Relaxed structures: Fm-3m Pt(110) on I4/m Hf5Te4(110)

8 cells of Pt(110) on 3 of Hf5Te4(110), with [1-12] along [1-13]; the film is strained by +1.7% and −4.2% in the plane and +2.5% along its normal. The learned potential PET-MAD placed the film on the substrate, for up to three pairs of terminations. DFT then relaxed up to 6 Å on each side of the interface, with the rest of the substrate held and the rest of the film rigid, and the same atoms of each slab alone.

The interface (Hf30Pt72Te24), relaxed in r2SCAN+rVV10:
126
Lattice="5.6602 7.5406 0 -5.6602 7.5406 0 0 0 40.32" pbc="T T F"
Te -1.888 5.839 7.193
Te 1.885 5.839 7.193
Te -0.001 13.38 7.193
Hf -3.777 7.97 7.612
Hf -0.004 7.97 7.612
Hf 3.769 7.97 7.612
Te 0 2.562 7.912
Te -1.887 10.103 7.912
Te 1.886 10.103 7.912
Hf -3.774 5.094 9.296
Hf 0 5.094 9.296
Hf 3.773 5.094 9.296
Hf -1.891 7.534 9.804
Hf 1.883 7.534 9.804
Hf 5.656 7.534 9.804
Hf -3.773 9.966 10.163
Hf 0 9.966 10.163
Hf 3.774 9.966 10.163
Te -1.887 5.004 11.516
Te 1.887 5.004 11.516
Te 0 12.544 11.516
Hf -3.773 7.104 12.182
Hf 0 7.104 12.182
Hf 3.774 7.104 12.182
Te 0 1.761 12.291
Te -1.887 9.302 12.291
Te 1.887 9.302 12.291
Te -3.773 5.779 14.758
Te 0 5.779 14.758
Te 3.773 5.779 14.758
Hf 0 0.436 14.867
Hf -1.887 7.977 14.867
Hf 1.887 7.977 14.867
Te -1.907 2.548 15.448
Te 1.906 2.548 15.448
Te 0 10.075 15.427
Hf 0 12.642 16.812
Hf -1.86 5.118 16.887
Hf 1.859 5.118 16.887
Hf -3.794 7.52 17.31
Hf 3.793 7.521 17.309
Hf -0.001 7.491 17.378
Hf 0 2.585 17.577
Hf -1.842 9.999 17.623
Hf 1.841 9.999 17.623
Te -1.83 12.524 18.972
Te 1.828 12.524 18.973
Te 0 5.067 19.211
Te -3.802 9.427 19.549
Te 3.801 9.428 19.548
Te -0.002 9.185 19.735
Hf -0.002 14.686 20.426
Hf -2.188 7.027 20.482
Hf 2.185 7.029 20.482
Pt -1.499 12.774 21.56
Pt 1.49 12.773 21.561
Pt -1.369 4.935 21.717
Pt 1.358 4.936 21.714
Pt -4.184 8.856 22.014
Pt 4.174 8.855 22.014
Pt -1.369 8.971 22.04
Pt 1.358 8.97 22.041
Pt -2.758 6.923 23.234
Pt -0.006 6.912 23.226
Pt 2.747 6.923 23.233
Pt -0.006 11.017 23.191
Pt -0.005 14.467 23.198
Pt -2.798 10.873 23.282
Pt 2.787 10.871 23.284
Pt -0.005 3.2 23.35
Pt -1.404 5.109 24.709
Pt 1.393 5.109 24.708
Pt -4.226 8.845 24.737
Pt 4.215 8.845 24.737
Pt -1.406 8.91 24.74
Pt 1.394 8.909 24.741
Pt -1.433 12.717 24.697
Pt 1.421 12.717 24.697
Pt -0.006 3.223 26.136
Pt -2.817 6.991 26.129
Pt -0.006 7.002 26.111
Pt 2.805 6.991 26.129
Pt -2.834 10.79 26.113
Pt -0.006 10.813 26.089
Pt 2.822 10.79 26.114
Pt -0.006 14.532 26.125
Pt -1.421 5.12 27.557
Pt 1.409 5.12 27.557
Pt -4.251 8.891 27.557
Pt -1.421 8.891 27.557
Pt 1.409 8.891 27.557
Pt 4.239 8.891 27.557
Pt -1.421 12.661 27.557
Pt 1.409 12.661 27.557
Pt -0.005 3.236 28.958
Pt -2.836 7.006 28.958
Pt -0.005 7.006 28.958
Pt 2.825 7.006 28.958
Pt -2.836 10.776 28.958
Pt -0.005 10.776 28.958
Pt 2.825 10.776 28.958
Pt -0.005 14.546 28.958
Pt -1.42 5.122 30.394
Pt 1.411 5.122 30.394
Pt -4.25 8.892 30.394
Pt -1.42 8.892 30.394
Pt 1.41 8.892 30.394
Pt 4.241 8.892 30.394
Pt -1.42 12.662 30.394
Pt 1.41 12.662 30.394
Pt -0.002 3.236 31.883
Pt -2.832 7.006 31.883
Pt -0.002 7.006 31.883
Pt 2.828 7.006 31.883
Pt -2.832 10.776 31.883
Pt -0.002 10.776 31.883
Pt 2.828 10.776 31.883
Pt -0.002 14.546 31.883
Pt -1.415 5.121 33.143
Pt 1.415 5.121 33.143
Pt -4.245 8.891 33.143
Pt -1.415 8.891 33.143
Pt 1.416 8.891 33.143
Pt 4.246 8.891 33.143
Pt -1.415 12.662 33.143
Pt 1.415 12.662 33.143

The strained slab of Fm-3m Pt(110) alone (Pt72), relaxed in r2SCAN+rVV10:
72
Lattice="5.6602 7.5406 0 -5.6602 7.5406 0 0 0 25.6" pbc="T T F"
Pt -1.423 5.107 7.262
Pt 1.407 5.107 7.262
Pt -4.253 8.877 7.262
Pt -1.423 8.877 7.262
Pt 1.407 8.877 7.262
Pt 4.237 8.877 7.262
Pt -1.423 12.648 7.262
Pt 1.407 12.648 7.262
Pt -0.008 3.222 8.51
Pt -2.838 6.992 8.51
Pt -0.008 6.992 8.51
Pt 2.822 6.992 8.51
Pt -2.838 10.762 8.51
Pt -0.008 10.762 8.51
Pt 2.822 10.762 8.51
Pt -0.008 14.533 8.51
Pt -1.424 5.107 10.016
Pt 1.406 5.107 10.016
Pt -4.254 8.877 10.016
Pt -1.424 8.877 10.016
Pt 1.406 8.877 10.016
Pt 4.236 8.877 10.016
Pt -1.424 12.647 10.016
Pt 1.406 12.647 10.016
Pt -0.009 3.222 11.385
Pt -2.84 6.992 11.385
Pt -0.009 6.992 11.385
Pt 2.821 6.992 11.385
Pt -2.84 10.762 11.385
Pt -0.009 10.762 11.385
Pt 2.821 10.762 11.385
Pt -0.009 14.532 11.385
Pt -1.425 5.107 12.806
Pt 1.405 5.107 12.806
Pt -4.255 8.877 12.806
Pt -1.425 8.877 12.806
Pt 1.405 8.877 12.806
Pt 4.235 8.877 12.806
Pt -1.425 12.647 12.806
Pt 1.405 12.647 12.806
Pt -0.009 3.222 14.207
Pt -2.839 6.992 14.207
Pt -0.009 6.992 14.207
Pt 2.821 6.992 14.207
Pt -2.839 10.762 14.207
Pt -0.009 10.762 14.207
Pt 2.821 10.762 14.207
Pt -0.009 14.533 14.207
Pt -1.423 5.108 15.642
Pt 1.407 5.108 15.642
Pt -4.253 8.878 15.642
Pt -1.423 8.878 15.642
Pt 1.407 8.878 15.642
Pt 4.237 8.878 15.642
Pt -1.423 12.649 15.642
Pt 1.407 12.649 15.642
Pt -0.006 3.222 17.132
Pt -2.836 6.992 17.132
Pt -0.006 6.992 17.132
Pt 2.824 6.992 17.132
Pt -2.836 10.763 17.132
Pt -0.006 10.763 17.132
Pt 2.824 10.763 17.132
Pt -0.006 14.533 17.132
Pt -1.418 5.107 18.392
Pt 1.412 5.107 18.392
Pt -4.248 8.878 18.392
Pt -1.418 8.878 18.392
Pt 1.412 8.878 18.392
Pt 4.242 8.878 18.392
Pt -1.418 12.648 18.392
Pt 1.412 12.648 18.392
